Relaxed structures from a DFT study of an adlayer of C6H6 on Al-terminated γ-TiAl(110)

They can include metastable forms and reference structures, such as a clean host or a free molecule. Learned potentials proposed many of the starting structures, and made any amorphous part.

A slab (Al64C6H6Ti48), relaxed in rev-vdW-DF2 with the first 64 atoms held:
124
Lattice="13.8647 0 0 -4.3372 13.1689 0 0 0 27.5" pbc="T T F"
Al 5.795 0.823 6
Al 12.727 0.823 6
Al 3.519 2.469 6
Al 10.452 2.469 6
Al 1.244 4.115 6
Al 8.177 4.115 6
Al -1.031 5.761 6
Al 5.901 5.761 6
Al 3.626 7.407 6
Al 10.559 7.407 6
Al 1.351 9.054 6
Al 8.283 9.054 6
Al -0.924 10.7 6
Al 6.008 10.7 6
Al -3.2 12.346 6
Al 3.733 12.346 6
Ti 3.466 0 7.404
Ti 10.399 0 7.404
Ti 1.191 1.646 7.404
Ti 8.123 1.646 7.404
Ti -1.084 3.292 7.404
Ti 5.848 3.292 7.404
Ti 3.573 4.938 7.404
Ti 10.505 4.938 7.404
Ti 1.298 6.584 7.404
Ti 8.23 6.584 7.404
Ti -0.978 8.23 7.404
Ti 5.955 8.23 7.404
Ti -3.253 9.877 7.404
Ti 3.679 9.877 7.404
Ti 1.404 11.523 7.404
Ti 8.337 11.523 7.404
Al 5.795 0.823 8.808
Al 12.727 0.823 8.808
Al 3.519 2.469 8.808
Al 10.452 2.469 8.808
Al 1.244 4.115 8.808
Al 8.177 4.115 8.808
Al -1.031 5.761 8.808
Al 5.901 5.761 8.808
Al 3.626 7.407 8.808
Al 10.559 7.407 8.808
Al 1.351 9.054 8.808
Al 8.283 9.054 8.808
Al -0.924 10.7 8.808
Al 6.008 10.7 8.808
Al -3.2 12.346 8.808
Al 3.733 12.346 8.808
Ti 3.466 0 10.212
Ti 10.399 0 10.212
Ti 1.191 1.646 10.212
Ti 8.123 1.646 10.212
Ti -1.084 3.292 10.212
Ti 5.848 3.292 10.212
Ti 3.573 4.938 10.212
Ti 10.505 4.938 10.212
Ti 1.298 6.584 10.212
Ti 8.23 6.584 10.212
Ti -0.978 8.23 10.212
Ti 5.955 8.23 10.212
Ti -3.253 9.877 10.212
Ti 3.679 9.877 10.212
Ti 1.404 11.523 10.212
Ti 8.337 11.523 10.212
Al 5.794 0.823 11.632
Al 12.727 0.822 11.63
Al 3.52 2.469 11.632
Al 10.452 2.47 11.631
Al 1.246 4.114 11.631
Al 8.177 4.118 11.631
Al -1.028 5.76 11.63
Al 5.904 5.763 11.632
Al 3.627 7.408 11.63
Al 10.56 7.406 11.626
Al 1.35 9.053 11.63
Al 8.281 9.055 11.626
Al -0.927 10.698 11.631
Al 6.005 10.702 11.63
Al -3.2 12.343 11.631
Al 3.731 12.347 11.631
Ti 10.396 0.004 13.049
Ti -1.082 3.289 13.049
Ti 10.51 4.942 13.046
Ti 1.302 6.584 13.049
Ti 8.241 6.599 13.047
Ti -0.98 8.225 13.046
Ti 5.957 8.237 13.046
Ti 3.675 9.877 13.049
Ti 10.601 9.863 13.047
Ti 8.331 11.519 13.046
Ti 3.465 -0.001 13.051
Ti 1.191 1.642 13.05
Ti 8.123 1.651 13.05
Ti 5.849 3.293 13.051
Ti 3.577 4.939 13.05
Ti 1.4 11.522 13.05
Al 5.794 0.823 14.367
Al 12.727 0.819 14.366
Al 3.52 2.469 14.367
Al 10.452 2.474 14.366
Al 1.247 4.113 14.366
Al 8.181 4.126 14.363
Al -1.026 5.758 14.361
Al 5.91 5.769 14.364
Al 3.63 7.409 14.366
Al 10.562 7.404 14.383
Al 1.347 9.052 14.366
Al 8.278 9.057 14.383
Al -0.933 10.692 14.364
Al 6.003 10.703 14.36
Al -3.205 12.336 14.363
Al 3.729 12.348 14.366
H 10.6 6.037 17.529
H 8.113 6.083 17.54
C 8.676 7.019 17.541
C 10.073 6.994 17.528
H -1.977 8.172 17.508
C 8.001 8.24 17.526
C 10.796 8.193 17.519
H 6.909 8.261 17.52
C 8.724 9.44 17.516
C 10.121 9.415 17.522
H -3.181 10.35 17.505
H 8.196 10.396 17.51

A slab (Al64C6H6Ti48), relaxed in rev-vdW-DF2 with the first 64 atoms held:
124
Lattice="13.8647 0 0 -4.3372 13.1689 0 0 0 27.5" pbc="T T F"
Al 5.795 0.823 6
Al 12.727 0.823 6
Al 3.519 2.469 6
Al 10.452 2.469 6
Al 1.244 4.115 6
Al 8.177 4.115 6
Al -1.031 5.761 6
Al 5.901 5.761 6
Al 3.626 7.407 6
Al 10.559 7.407 6
Al 1.351 9.054 6
Al 8.283 9.054 6
Al -0.924 10.7 6
Al 6.008 10.7 6
Al -3.2 12.346 6
Al 3.733 12.346 6
Ti 3.466 0 7.404
Ti 10.399 0 7.404
Ti 1.191 1.646 7.404
Ti 8.123 1.646 7.404
Ti -1.084 3.292 7.404
Ti 5.848 3.292 7.404
Ti 3.573 4.938 7.404
Ti 10.505 4.938 7.404
Ti 1.298 6.584 7.404
Ti 8.23 6.584 7.404
Ti -0.978 8.23 7.404
Ti 5.955 8.23 7.404
Ti -3.253 9.877 7.404
Ti 3.679 9.877 7.404
Ti 1.404 11.523 7.404
Ti 8.337 11.523 7.404
Al 5.795 0.823 8.808
Al 12.727 0.823 8.808
Al 3.519 2.469 8.808
Al 10.452 2.469 8.808
Al 1.244 4.115 8.808
Al 8.177 4.115 8.808
Al -1.031 5.761 8.808
Al 5.901 5.761 8.808
Al 3.626 7.407 8.808
Al 10.559 7.407 8.808
Al 1.351 9.054 8.808
Al 8.283 9.054 8.808
Al -0.924 10.7 8.808
Al 6.008 10.7 8.808
Al -3.2 12.346 8.808
Al 3.733 12.346 8.808
Ti 3.466 0 10.212
Ti 10.399 0 10.212
Ti 1.191 1.646 10.212
Ti 8.123 1.646 10.212
Ti -1.084 3.292 10.212
Ti 5.848 3.292 10.212
Ti 3.573 4.938 10.212
Ti 10.505 4.938 10.212
Ti 1.298 6.584 10.212
Ti 8.23 6.584 10.212
Ti -0.978 8.23 10.212
Ti 5.955 8.23 10.212
Ti -3.253 9.877 10.212
Ti 3.679 9.877 10.212
Ti 1.404 11.523 10.212
Ti 8.337 11.523 10.212
Al 5.794 0.82 11.632
Al 12.725 0.824 11.631
Al 3.519 2.468 11.631
Al 10.451 2.47 11.632
Al 1.244 4.116 11.631
Al 8.177 4.115 11.632
Al -1.03 5.764 11.631
Al 5.903 5.76 11.631
Al 3.629 7.406 11.63
Al 10.561 7.409 11.631
Al 1.353 9.052 11.626
Al 8.284 9.054 11.63
Al -0.926 10.701 11.626
Al 6.007 10.699 11.631
Al -3.202 12.348 11.63
Al 3.73 12.344 11.632
Ti 1.189 1.65 13.049
Ti 3.575 4.935 13.049
Ti 1.303 6.588 13.046
Ti -0.967 8.245 13.048
Ti 5.959 8.23 13.049
Ti -3.251 9.883 13.046
Ti 3.677 9.87 13.047
Ti 1.394 11.509 13.047
Ti 8.332 11.524 13.049
Ti -0.877 13.165 13.047
Ti 10.394 -0.001 13.05
Ti 8.122 1.645 13.051
Ti -1.085 3.297 13.05
Ti 5.848 3.288 13.051
Ti 10.506 4.939 13.051
Ti 8.234 6.586 13.05
Al 5.79 0.813 14.364
Al 12.724 0.825 14.366
Al 3.519 2.465 14.367
Al 10.451 2.47 14.367
Al 1.245 4.12 14.366
Al 8.177 4.115 14.367
Al -1.026 5.772 14.363
Al 5.904 5.759 14.366
Al 3.631 7.404 14.361
Al 10.567 7.415 14.364
Al 1.354 9.05 14.384
Al 8.287 9.055 14.366
Al -0.929 10.702 14.384
Al 6.004 10.698 14.366
Al -3.205 12.348 14.361
Al 3.724 12.338 14.365
H 1.522 7.736 17.542
C 0.932 8.655 17.54
H -2.308 9.713 17.536
C -1.217 9.763 17.543
C 1.576 9.899 17.534
H 2.666 9.949 17.523
C -0.574 11.007 17.535
C 0.822 11.073 17.54
H -1.163 11.926 17.535
H 1.322 12.044 17.525
H -0.963 7.618 17.55
C -0.463 8.588 17.553

A slab (Al64C6H6Ti48), relaxed in rev-vdW-DF2 with the first 64 atoms held:
124
Lattice="13.8647 0 0 -4.3372 13.1689 0 0 0 27.5" pbc="T T F"
Al 5.795 0.823 6
Al 12.727 0.823 6
Al 3.519 2.469 6
Al 10.452 2.469 6
Al 1.244 4.115 6
Al 8.177 4.115 6
Al -1.031 5.761 6
Al 5.901 5.761 6
Al 3.626 7.407 6
Al 10.559 7.407 6
Al 1.351 9.054 6
Al 8.283 9.054 6
Al -0.924 10.7 6
Al 6.008 10.7 6
Al -3.2 12.346 6
Al 3.733 12.346 6
Ti 3.466 0 7.404
Ti 10.399 0 7.404
Ti 1.191 1.646 7.404
Ti 8.123 1.646 7.404
Ti -1.084 3.292 7.404
Ti 5.848 3.292 7.404
Ti 3.573 4.938 7.404
Ti 10.505 4.938 7.404
Ti 1.298 6.584 7.404
Ti 8.23 6.584 7.404
Ti -0.978 8.23 7.404
Ti 5.955 8.23 7.404
Ti -3.253 9.877 7.404
Ti 3.679 9.877 7.404
Ti 1.404 11.523 7.404
Ti 8.337 11.523 7.404
Al 5.795 0.823 8.808
Al 12.727 0.823 8.808
Al 3.519 2.469 8.808
Al 10.452 2.469 8.808
Al 1.244 4.115 8.808
Al 8.177 4.115 8.808
Al -1.031 5.761 8.808
Al 5.901 5.761 8.808
Al 3.626 7.407 8.808
Al 10.559 7.407 8.808
Al 1.351 9.054 8.808
Al 8.283 9.054 8.808
Al -0.924 10.7 8.808
Al 6.008 10.7 8.808
Al -3.2 12.346 8.808
Al 3.733 12.346 8.808
Ti 3.466 0 10.212
Ti 10.399 0 10.212
Ti 1.191 1.646 10.212
Ti 8.123 1.646 10.212
Ti -1.084 3.292 10.212
Ti 5.848 3.292 10.212
Ti 3.573 4.938 10.212
Ti 10.505 4.938 10.212
Ti 1.298 6.584 10.212
Ti 8.23 6.584 10.212
Ti -0.978 8.23 10.212
Ti 5.955 8.23 10.212
Ti -3.253 9.877 10.212
Ti 3.679 9.877 10.212
Ti 1.404 11.523 10.212
Ti 8.337 11.523 10.212
Al 5.793 0.824 11.626
Al 12.726 0.822 11.63
Al 3.517 2.471 11.63
Al 10.45 2.468 11.632
Al 1.242 4.117 11.631
Al 8.176 4.112 11.631
Al -1.031 5.762 11.632
Al 5.901 5.76 11.631
Al 3.626 7.409 11.631
Al 10.559 7.407 11.632
Al 1.352 9.056 11.631
Al 8.285 9.052 11.631
Al -0.922 10.701 11.632
Al 6.011 10.698 11.63
Al -3.199 12.346 11.63
Al 3.735 12.344 11.626
Ti 3.468 0.006 13.046
Ti 1.187 1.647 13.049
Ti 8.113 1.632 13.047
Ti 5.843 3.288 13.046
Ti 3.571 4.942 13.049
Ti 5.957 8.227 13.049
Ti 3.685 9.88 13.046
Ti 1.414 11.537 13.047
Ti 8.341 11.522 13.049
Ti 6.059 13.163 13.046
Ti 12.776 3.291 13.051
Ti 10.504 4.937 13.051
Ti 1.297 6.589 13.051
Ti 8.23 6.58 13.051
Ti -0.977 8.231 13.051
Ti -3.248 9.878 13.05
Al 5.791 0.826 14.384
Al 12.723 0.821 14.366
Al 3.515 2.472 14.36
Al 10.443 2.462 14.364
Al 1.241 4.117 14.366
Al 8.172 4.105 14.363
Al -1.032 5.762 14.367
Al 5.901 5.757 14.366
Al 3.627 7.412 14.366
Al 10.559 7.407 14.367
Al 1.355 9.064 14.364
Al 8.286 9.052 14.366
Al -0.916 10.707 14.364
Al 6.013 10.697 14.36
Al -3.195 12.347 14.366
Al 3.737 12.343 14.384
H 9.34 0.662 17.547
H 1.963 10.771 17.547
H 0.196 12.526 17.54
C 8.286 0.378 17.557
C 5.947 0.994 17.551
C 7.297 1.361 17.56
H 5.173 1.764 17.559
H 7.573 2.417 17.551
H 4.364 11.424 17.563
C 2.24 11.826 17.558
C 3.589 12.194 17.553
C 1.251 12.81 17.553

A slab (Al64C6H6Ti48), relaxed in rev-vdW-DF2 with the first 64 atoms held:
124
Lattice="13.8647 0 0 -4.3372 13.1689 0 0 0 27.5" pbc="T T F"
Al 5.795 0.823 6
Al 12.727 0.823 6
Al 3.519 2.469 6
Al 10.452 2.469 6
Al 1.244 4.115 6
Al 8.177 4.115 6
Al -1.031 5.761 6
Al 5.901 5.761 6
Al 3.626 7.407 6
Al 10.559 7.407 6
Al 1.351 9.054 6
Al 8.283 9.054 6
Al -0.924 10.7 6
Al 6.008 10.7 6
Al -3.2 12.346 6
Al 3.733 12.346 6
Ti 3.466 0 7.404
Ti 10.399 0 7.404
Ti 1.191 1.646 7.404
Ti 8.123 1.646 7.404
Ti -1.084 3.292 7.404
Ti 5.848 3.292 7.404
Ti 3.573 4.938 7.404
Ti 10.505 4.938 7.404
Ti 1.298 6.584 7.404
Ti 8.23 6.584 7.404
Ti -0.978 8.23 7.404
Ti 5.955 8.23 7.404
Ti -3.253 9.877 7.404
Ti 3.679 9.877 7.404
Ti 1.404 11.523 7.404
Ti 8.337 11.523 7.404
Al 5.795 0.823 8.808
Al 12.727 0.823 8.808
Al 3.519 2.469 8.808
Al 10.452 2.469 8.808
Al 1.244 4.115 8.808
Al 8.177 4.115 8.808
Al -1.031 5.761 8.808
Al 5.901 5.761 8.808
Al 3.626 7.407 8.808
Al 10.559 7.407 8.808
Al 1.351 9.054 8.808
Al 8.283 9.054 8.808
Al -0.924 10.7 8.808
Al 6.008 10.7 8.808
Al -3.2 12.346 8.808
Al 3.733 12.346 8.808
Ti 3.466 0 10.212
Ti 10.399 0 10.212
Ti 1.191 1.646 10.212
Ti 8.123 1.646 10.212
Ti -1.084 3.292 10.212
Ti 5.848 3.292 10.212
Ti 3.573 4.938 10.212
Ti 10.505 4.938 10.212
Ti 1.298 6.584 10.212
Ti 8.23 6.584 10.212
Ti -0.978 8.23 10.212
Ti 5.955 8.23 10.212
Ti -3.253 9.877 10.212
Ti 3.679 9.877 10.212
Ti 1.404 11.523 10.212
Ti 8.337 11.523 10.212
Al 5.795 0.823 11.632
Al 12.727 0.824 11.63
Al 3.521 2.468 11.631
Al 10.453 2.472 11.632
Al 1.247 4.113 11.63
Al 8.179 4.117 11.631
Al -1.029 5.76 11.626
Al 5.902 5.762 11.631
Al 3.625 7.407 11.631
Al 10.556 7.409 11.626
Al 1.348 9.052 11.631
Al 8.281 9.056 11.63
Al -0.925 10.697 11.631
Al 6.006 10.701 11.631
Al -3.2 12.345 11.63
Al 3.732 12.346 11.632
Ti 1.193 1.642 13.049
Ti -1.079 3.296 13.046
Ti 3.577 4.937 13.049
Ti 10.515 4.953 13.047
Ti 1.296 6.578 13.046
Ti 8.232 6.591 13.046
Ti -0.988 8.216 13.047
Ti 5.95 8.232 13.049
Ti 10.607 9.873 13.046
Ti 8.334 11.527 13.049
Ti 10.398 0.005 13.05
Ti 8.124 1.647 13.051
Ti 5.852 3.293 13.05
Ti 3.675 9.876 13.05
Ti 1.403 11.522 13.051
Ti -0.871 13.164 13.05
Al 5.795 0.823 14.367
Al 12.727 0.827 14.366
Al 3.522 2.467 14.366
Al 10.456 2.479 14.364
Al 1.248 4.112 14.361
Al 8.184 4.123 14.364
Al -1.027 5.759 14.384
Al 5.905 5.763 14.366
Al 3.622 7.406 14.366
Al 10.554 7.411 14.383
Al 1.343 9.046 14.363
Al 8.279 9.057 14.361
Al -0.929 10.69 14.364
Al 6.005 10.702 14.366
Al -3.2 12.341 14.366
Al 3.732 12.347 14.367
H 12.456 4.224 17.523
H 10.025 4.756 17.528
C 12.124 5.265 17.531
C 10.761 5.563 17.539
H 0.27 6.068 17.531
C -0.797 6.301 17.532
C 10.338 6.894 17.53
H 9.27 7.126 17.528
C -1.221 7.632 17.541
C -2.584 7.93 17.532
H -0.485 8.439 17.534
H -2.917 8.97 17.523

A slab (Al64C6H6Ti48), relaxed in rev-vdW-DF2 with the first 64 atoms held:
124
Lattice="13.8647 0 0 -4.3372 13.1689 0 0 0 27.5" pbc="T T F"
Al 5.795 0.823 6
Al 12.727 0.823 6
Al 3.519 2.469 6
Al 10.452 2.469 6
Al 1.244 4.115 6
Al 8.177 4.115 6
Al -1.031 5.761 6
Al 5.901 5.761 6
Al 3.626 7.407 6
Al 10.559 7.407 6
Al 1.351 9.054 6
Al 8.283 9.054 6
Al -0.924 10.7 6
Al 6.008 10.7 6
Al -3.2 12.346 6
Al 3.733 12.346 6
Ti 3.466 0 7.404
Ti 10.399 0 7.404
Ti 1.191 1.646 7.404
Ti 8.123 1.646 7.404
Ti -1.084 3.292 7.404
Ti 5.848 3.292 7.404
Ti 3.573 4.938 7.404
Ti 10.505 4.938 7.404
Ti 1.298 6.584 7.404
Ti 8.23 6.584 7.404
Ti -0.978 8.23 7.404
Ti 5.955 8.23 7.404
Ti -3.253 9.877 7.404
Ti 3.679 9.877 7.404
Ti 1.404 11.523 7.404
Ti 8.337 11.523 7.404
Al 5.795 0.823 8.808
Al 12.727 0.823 8.808
Al 3.519 2.469 8.808
Al 10.452 2.469 8.808
Al 1.244 4.115 8.808
Al 8.177 4.115 8.808
Al -1.031 5.761 8.808
Al 5.901 5.761 8.808
Al 3.626 7.407 8.808
Al 10.559 7.407 8.808
Al 1.351 9.054 8.808
Al 8.283 9.054 8.808
Al -0.924 10.7 8.808
Al 6.008 10.7 8.808
Al -3.2 12.346 8.808
Al 3.733 12.346 8.808
Ti 3.466 0 10.212
Ti 10.399 0 10.212
Ti 1.191 1.646 10.212
Ti 8.123 1.646 10.212
Ti -1.084 3.292 10.212
Ti 5.848 3.292 10.212
Ti 3.573 4.938 10.212
Ti 10.505 4.938 10.212
Ti 1.298 6.584 10.212
Ti 8.23 6.584 10.212
Ti -0.978 8.23 10.212
Ti 5.955 8.23 10.212
Ti -3.253 9.877 10.212
Ti 3.679 9.877 10.212
Ti 1.404 11.523 10.212
Ti 8.337 11.523 10.212
Al 5.794 0.82 11.631
Al 12.725 0.824 11.631
Al 3.519 2.468 11.631
Al 10.451 2.47 11.632
Al 1.245 4.116 11.631
Al 8.177 4.115 11.632
Al -1.03 5.764 11.631
Al 5.903 5.76 11.631
Al 3.629 7.406 11.63
Al 10.561 7.409 11.632
Al 1.353 9.052 11.626
Al 8.284 9.054 11.63
Al -0.926 10.701 11.626
Al 6.007 10.699 11.63
Al -3.202 12.348 11.63
Al 3.73 12.344 11.632
Ti 1.189 1.65 13.049
Ti 3.575 4.935 13.049
Ti 1.303 6.588 13.046
Ti -0.967 8.245 13.047
Ti 5.959 8.23 13.049
Ti -3.251 9.883 13.046
Ti 3.677 9.871 13.046
Ti 1.394 11.508 13.047
Ti 8.332 11.523 13.049
Ti -0.877 13.165 13.046
Ti 10.394 -0.001 13.05
Ti 8.122 1.645 13.051
Ti -1.085 3.297 13.051
Ti 5.848 3.288 13.05
Ti 10.506 4.939 13.051
Ti 8.235 6.585 13.05
Al 5.79 0.813 14.363
Al 12.724 0.825 14.366
Al 3.519 2.465 14.366
Al 10.451 2.47 14.367
Al 1.245 4.12 14.366
Al 8.177 4.115 14.367
Al -1.026 5.771 14.363
Al 5.905 5.759 14.366
Al 3.631 7.405 14.36
Al 10.567 7.415 14.364
Al 1.355 9.051 14.383
Al 8.287 9.055 14.366
Al -0.929 10.703 14.383
Al 6.004 10.698 14.366
Al -3.205 12.349 14.36
Al 3.724 12.338 14.364
H -0.778 7.603 17.534
H 1.694 7.884 17.541
C -0.343 8.605 17.543
C 1.046 8.763 17.536
H -2.257 9.606 17.523
C -1.172 9.727 17.535
C 1.606 10.046 17.538
H 2.691 10.167 17.529
C -0.612 11.01 17.534
C 0.777 11.169 17.544
H -1.26 11.889 17.536
H 1.212 12.17 17.536

A slab (Al64C12H12Ti48), relaxed in rev-vdW-DF2 with the first 64 atoms held:
136
Lattice="13.8647 0 0 -4.3372 13.1689 0 0 0 27.5" pbc="T T F"
Al 5.795 0.823 6
Al 12.727 0.823 6
Al 3.519 2.469 6
Al 10.452 2.469 6
Al 1.244 4.115 6
Al 8.177 4.115 6
Al -1.031 5.761 6
Al 5.901 5.761 6
Al 3.626 7.407 6
Al 10.559 7.407 6
Al 1.351 9.054 6
Al 8.283 9.054 6
Al -0.924 10.7 6
Al 6.008 10.7 6
Al -3.2 12.346 6
Al 3.733 12.346 6
Ti 3.466 0 7.404
Ti 10.399 0 7.404
Ti 1.191 1.646 7.404
Ti 8.123 1.646 7.404
Ti -1.084 3.292 7.404
Ti 5.848 3.292 7.404
Ti 3.573 4.938 7.404
Ti 10.505 4.938 7.404
Ti 1.298 6.584 7.404
Ti 8.23 6.584 7.404
Ti -0.978 8.23 7.404
Ti 5.955 8.23 7.404
Ti -3.253 9.877 7.404
Ti 3.679 9.877 7.404
Ti 1.404 11.523 7.404
Ti 8.337 11.523 7.404
Al 5.795 0.823 8.808
Al 12.727 0.823 8.808
Al 3.519 2.469 8.808
Al 10.452 2.469 8.808
Al 1.244 4.115 8.808
Al 8.177 4.115 8.808
Al -1.031 5.761 8.808
Al 5.901 5.761 8.808
Al 3.626 7.407 8.808
Al 10.559 7.407 8.808
Al 1.351 9.054 8.808
Al 8.283 9.054 8.808
Al -0.924 10.7 8.808
Al 6.008 10.7 8.808
Al -3.2 12.346 8.808
Al 3.733 12.346 8.808
Ti 3.466 0 10.212
Ti 10.399 0 10.212
Ti 1.191 1.646 10.212
Ti 8.123 1.646 10.212
Ti -1.084 3.292 10.212
Ti 5.848 3.292 10.212
Ti 3.573 4.938 10.212
Ti 10.505 4.938 10.212
Ti 1.298 6.584 10.212
Ti 8.23 6.584 10.212
Ti -0.978 8.23 10.212
Ti 5.955 8.23 10.212
Ti -3.253 9.877 10.212
Ti 3.679 9.877 10.212
Ti 1.404 11.523 10.212
Ti 8.337 11.523 10.212
Al 5.797 0.822 11.627
Al 12.728 0.823 11.631
Al 3.518 2.47 11.627
Al 10.452 2.469 11.631
Al 1.244 4.115 11.631
Al 8.176 4.116 11.633
Al -1.03 5.761 11.631
Al 5.903 5.76 11.633
Al 3.627 7.407 11.631
Al 10.56 7.406 11.627
Al 1.351 9.054 11.631
Al 8.282 9.055 11.627
Al -0.925 10.701 11.633
Al 6.008 10.7 11.631
Al -3.198 12.345 11.633
Al 3.734 12.345 11.631
Ti 3.476 0.012 13.048
Ti 10.401 0.002 13.049
Ti 1.194 1.647 13.048
Ti 8.122 1.644 13.048
Ti 5.84 3.28 13.048
Ti 12.779 3.29 13.049
Ti 3.572 4.936 13.048
Ti 10.507 4.941 13.048
Ti 1.3 6.586 13.049
Ti 8.239 6.596 13.049
Ti -0.979 8.228 13.048
Ti 5.957 8.232 13.048
Ti 3.678 9.874 13.049
Ti 10.604 9.864 13.048
Ti 1.406 11.525 13.048
Ti 8.336 11.52 13.047
Al 5.799 0.821 14.38
Al 12.731 0.82 14.367
Al 3.517 2.471 14.38
Al 10.449 2.472 14.367
Al 1.243 4.115 14.362
Al 8.174 4.117 14.363
Al -1.029 5.761 14.362
Al 5.905 5.759 14.363
Al 3.63 7.405 14.367
Al 10.562 7.405 14.38
Al 1.348 9.056 14.367
Al 8.281 9.056 14.38
Al -0.927 10.702 14.363
Al 6.007 10.7 14.362
Al -3.196 12.343 14.363
Al 3.735 12.345 14.362
H 7.154 1.678 17.544
H 5.896 3.824 17.549
H -1.934 8.239 17.542
H -3.161 10.404 17.545
C 3.973 0.444 17.57
C 5.37 0.453 17.56
H 2.175 1.642 17.551
C 3.267 1.649 17.562
C 6.062 1.671 17.559
C 3.959 2.865 17.56
C 5.356 2.875 17.566
H 3.409 3.809 17.555
H 8.179 6.11 17.561
H 10.667 6.09 17.558
C 10.129 7.041 17.561
C 8.732 7.052 17.572
C 10.839 8.248 17.558
H 6.951 8.276 17.553
C 8.043 8.266 17.563
C 8.753 9.473 17.559
C 10.15 9.462 17.564
H 8.217 10.425 17.551
H -0.904 12.664 17.556
H 1.584 12.679 17.555

A slab (Al64C12H12Ti48), relaxed in rev-vdW-DF2 with the first 64 atoms held:
136
Lattice="13.8647 0 0 -4.3372 13.1689 0 0 0 27.5" pbc="T T F"
Al 5.795 0.823 6
Al 12.727 0.823 6
Al 3.519 2.469 6
Al 10.452 2.469 6
Al 1.244 4.115 6
Al 8.177 4.115 6
Al -1.031 5.761 6
Al 5.901 5.761 6
Al 3.626 7.407 6
Al 10.559 7.407 6
Al 1.351 9.054 6
Al 8.283 9.054 6
Al -0.924 10.7 6
Al 6.008 10.7 6
Al -3.2 12.346 6
Al 3.733 12.346 6
Ti 3.466 0 7.404
Ti 10.399 0 7.404
Ti 1.191 1.646 7.404
Ti 8.123 1.646 7.404
Ti -1.084 3.292 7.404
Ti 5.848 3.292 7.404
Ti 3.573 4.938 7.404
Ti 10.505 4.938 7.404
Ti 1.298 6.584 7.404
Ti 8.23 6.584 7.404
Ti -0.978 8.23 7.404
Ti 5.955 8.23 7.404
Ti -3.253 9.877 7.404
Ti 3.679 9.877 7.404
Ti 1.404 11.523 7.404
Ti 8.337 11.523 7.404
Al 5.795 0.823 8.808
Al 12.727 0.823 8.808
Al 3.519 2.469 8.808
Al 10.452 2.469 8.808
Al 1.244 4.115 8.808
Al 8.177 4.115 8.808
Al -1.031 5.761 8.808
Al 5.901 5.761 8.808
Al 3.626 7.407 8.808
Al 10.559 7.407 8.808
Al 1.351 9.054 8.808
Al 8.283 9.054 8.808
Al -0.924 10.7 8.808
Al 6.008 10.7 8.808
Al -3.2 12.346 8.808
Al 3.733 12.346 8.808
Ti 3.466 0 10.212
Ti 10.399 0 10.212
Ti 1.191 1.646 10.212
Ti 8.123 1.646 10.212
Ti -1.084 3.292 10.212
Ti 5.848 3.292 10.212
Ti 3.573 4.938 10.212
Ti 10.505 4.938 10.212
Ti 1.298 6.584 10.212
Ti 8.23 6.584 10.212
Ti -0.978 8.23 10.212
Ti 5.955 8.23 10.212
Ti -3.253 9.877 10.212
Ti 3.679 9.877 10.212
Ti 1.404 11.523 10.212
Ti 8.337 11.523 10.212
Al 5.796 0.822 11.627
Al 12.728 0.822 11.631
Al 3.518 2.47 11.627
Al 10.451 2.469 11.631
Al 1.244 4.115 11.631
Al 8.175 4.116 11.632
Al -1.03 5.761 11.631
Al 5.902 5.76 11.632
Al 3.626 7.407 11.631
Al 10.56 7.406 11.627
Al 1.35 9.054 11.631
Al 8.282 9.055 11.627
Al -0.926 10.7 11.633
Al 6.007 10.7 11.63
Al -3.198 12.344 11.633
Al 3.733 12.345 11.631
Ti 3.475 0.012 13.048
Ti 10.401 0.002 13.049
Ti 1.193 1.647 13.048
Ti 8.121 1.644 13.048
Ti 5.839 3.279 13.048
Ti 12.779 3.289 13.049
Ti 3.572 4.935 13.048
Ti 10.506 4.94 13.046
Ti 1.299 6.587 13.049
Ti 8.239 6.597 13.049
Ti -0.981 8.228 13.049
Ti 5.956 8.232 13.047
Ti 3.677 9.873 13.049
Ti 10.603 9.864 13.05
Ti 1.405 11.525 13.048
Ti 8.335 11.519 13.048
Al 5.798 0.82 14.381
Al 12.731 0.82 14.367
Al 3.517 2.47 14.381
Al 10.449 2.472 14.367
Al 1.243 4.116 14.362
Al 8.173 4.117 14.361
Al -1.03 5.76 14.361
Al 5.905 5.758 14.362
Al 3.629 7.404 14.367
Al 10.56 7.403 14.381
Al 1.347 9.056 14.367
Al 8.278 9.054 14.381
Al -0.928 10.702 14.364
Al 6.006 10.7 14.36
Al -3.196 12.343 14.364
Al 3.734 12.345 14.361
H 7.145 1.612 17.546
C 3.962 0.384 17.582
C 5.359 0.392 17.567
H 2.165 1.584 17.572
C 3.257 1.589 17.58
C 6.053 1.608 17.565
C 3.951 2.805 17.577
C 5.348 2.813 17.578
H 3.401 3.749 17.577
H 5.888 3.762 17.561
H 8.472 5.765 17.561
H 10.919 6.208 17.566
C 8.839 6.794 17.574
C 10.214 7.043 17.567
H 6.862 7.665 17.553
C 7.937 7.857 17.569
C 10.689 8.361 17.567
H -2.101 8.553 17.553
C 8.411 9.175 17.567
C 9.786 9.426 17.573
H 7.706 10.01 17.572
H 10.152 10.454 17.559
H -0.915 12.604 17.57
H 1.572 12.617 17.556
